Relaxed crystal structures

AgZn3InS5 (C2221), relaxed in r2SCAN:
{"group": "C222_1", "cell": {"a": 5.559, "b": 27.936, "c": 5.518}, "sites": [["Ag", "4b", 0, 0.056, 0.25], ["In", "4b", 0, 0.4453, 0.25], ["Zn", "4b", 0, 0.8428, 0.25], ["Zn", "4b", 0, 0.6564, 0.25], ["Zn", "4b", 0, 0.2512, 0.25], ["S", "4a", 0.2542, 0, 0], ["S", "8c", 0.2525, 0.1105, 0.5054], ["S", "8c", 0.2475, 0.2034, 0.0039]]}

Zn2Al2S5 (C2), relaxed in r2SCAN:
{"group": "C2", "cell": {"a": 5.324, "b": 26.015, "c": 5.355, "beta": 89.96}, "sites": [["Zn", "2a", 0, 0, 0], ["Zn", "2b", 0, 0.4976, 0.5], ["Zn", "2b", 0, 0.1068, 0.5], ["Al", "2a", 0, 0.6065, 0], ["Al", "2a", 0, 0.2056, 0], ["Zn", "2a", 0, 0.8039, 0], ["Al", "2b", 0, 0.3041, 0.5], ["Al", "2b", 0, 0.9036, 0.5], ["S", "4c", 0.2599, 0.0551, 0.2472], ["S", "4c", 0.2576, 0.1569, 0.7561], ["S", "4c", 0.2427, 0.2522, 0.2568], ["S", "4c", 0.2459, 0.3542, 0.7426], ["S", "4c", 0.2516, 0.4497, 0.2465]]}
